Relaxed structures from a DFT study of the fcc Al(111) / C54 TiSi2(001) junction

They can include metastable forms and reference structures, such as a clean host or a free molecule. Learned potentials proposed many of the starting structures, and made any amorphous part.

The stack (15 Al, 10 Si and 5 Ti atoms), relaxed in r2SCAN under constraints:
30
Lattice="4.8356 0 0 -2.4178 4.1755 0 0 0 34" pbc="T T F"
Al 3.218 0 6.5
Al 0.801 1.392 6.5
Al 3.218 2.784 6.5
Al 1.608 0 8.83
Al 4.025 1.392 8.83
Al 1.608 2.784 8.83
Al 2.418 1.391 11.147
Al 2.414 4.173 11.149
Al -0.002 2.781 11.162
Al 3.22 0.006 13.49
Al 0.806 1.388 13.482
Al 3.213 2.787 13.487
Al 1.616 0.011 15.825
Al -0.81 1.416 15.81
Al 1.591 2.808 15.824
Si 2.379 1.415 17.981
Si 2.431 4.145 17.979
Ti -0.014 2.77 18.065
Ti 3.597 0.654 20.131
Si 1.188 2.007 20.158
Si -1.24 3.486 20.161
Si -0.028 1.391 22.269
Ti 2.395 2.74 22.287
Si -0.022 4.087 22.27
Ti 1.184 0.647 24.413
Si 3.601 2.006 24.413
Si 1.184 3.463 24.413
Si 2.392 1.376 26.536
Ti -0.025 2.734 26.536
Si 2.392 4.093 26.536

The stack (15 Al, 10 Si and 5 Ti atoms), relaxed in r2SCAN under constraints:
30
Lattice="4.8356 0 0 -2.4178 4.1755 0 0 0 34" pbc="T T F"
Al 3.218 0 6.5
Al 0.801 1.392 6.5
Al 3.218 2.784 6.5
Al 1.608 0 8.83
Al 4.025 1.392 8.83
Al 1.608 2.784 8.83
Al 2.42 1.391 11.15
Al -0.003 2.784 11.151
Al 2.411 4.167 11.158
Al 3.222 0.006 13.507
Al 0.802 1.389 13.453
Al 3.218 2.783 13.508
Al 1.612 0.012 15.838
Al -0.806 1.403 15.829
Al 1.619 2.807 15.801
Si 3.225 0.092 18.007
Ti 0.823 1.473 18.04
Si -1.575 2.834 18.007
Ti 2.054 3.593 20.148
Si 2.051 0.759 20.159
Si -0.372 2.24 20.156
Si 0.839 0.155 22.279
Ti 3.258 1.501 22.288
Si 0.844 2.852 22.275
Si -0.37 0.776 24.417
Si 2.047 2.233 24.417
Ti -0.37 3.592 24.417
Si 3.256 0.146 26.541
Ti 0.839 1.504 26.541
Si -1.579 2.863 26.541

The stack (15 Al, 10 Si and 5 Ti atoms), relaxed in r2SCAN under constraints:
30
Lattice="4.8356 0 0 -2.4178 4.1755 0 0 0 34" pbc="T T F"
Al 3.218 0 6.5
Al 0.801 1.392 6.5
Al 3.218 2.784 6.5
Al 1.608 0 8.83
Al 4.025 1.392 8.83
Al 1.608 2.784 8.83
Al 2.415 1.383 11.145
Al 2.413 4.172 11.149
Al 0 2.776 11.157
Al 0.816 1.383 13.497
Al 3.208 2.789 13.493
Al 0.79 4.153 13.501
Al 2.425 1.354 15.843
Al -0.005 2.747 15.83
Al 2.402 4.149 15.855
Si 1.576 0.036 18.004
Si 1.621 2.756 18.003
Ti 4.017 1.405 18.087
Si 0.407 0.686 20.185
Si 2.817 2.167 20.183
Ti 0.407 3.52 20.155
Si 4.029 0.082 22.295
Ti 1.612 1.427 22.31
Si -0.801 2.775 22.293
Si 2.823 0.699 24.438
Si 0.405 2.156 24.438
Ti -2.013 3.515 24.438
Si 1.614 0.069 26.561
Ti -0.804 1.428 26.561
Si 1.614 2.786 26.561

One of the parted halves (15 Al atoms), relaxed in r2SCAN with the first 6 atoms held:
15
Lattice="4.8356 0 0 -2.4178 4.1755 0 0 0 34" pbc="T T F"
Al 3.218 0 6.5
Al 0.801 1.392 6.5
Al 3.218 2.784 6.5
Al 1.608 0 8.83
Al 4.025 1.392 8.83
Al 1.608 2.784 8.83
Al 2.417 1.389 11.174
Al 0 2.781 11.174
Al 2.418 4.172 11.174
Al 0.81 1.386 13.518
Al -1.608 2.777 13.518
Al 0.81 4.169 13.518
Al 1.611 0.005 15.888
Al -0.807 1.398 15.888
Al 1.611 2.789 15.887

One of the parted halves (10 Si and 5 Ti atoms), relaxed in r2SCAN with the first 6 atoms held:
15
Lattice="4.8356 0 0 -2.4178 4.1755 0 0 0 34" pbc="T T F"
Ti 1.184 0.647 24.413
Si 3.601 2.006 24.413
Si 1.184 3.463 24.413
Si 2.392 1.376 26.536
Ti -0.025 2.734 26.536
Si 2.392 4.093 26.536
Si 2.239 1.465 18.04
Si -2.288 4.012 18.041
Ti -0.025 2.737 18.086
Ti 3.601 0.649 20.085
Si 1.178 2.023 20.183
Si -1.229 3.45 20.183
Si -0.039 1.383 22.275
Ti 2.393 2.736 22.29
Si -0.011 4.089 22.275
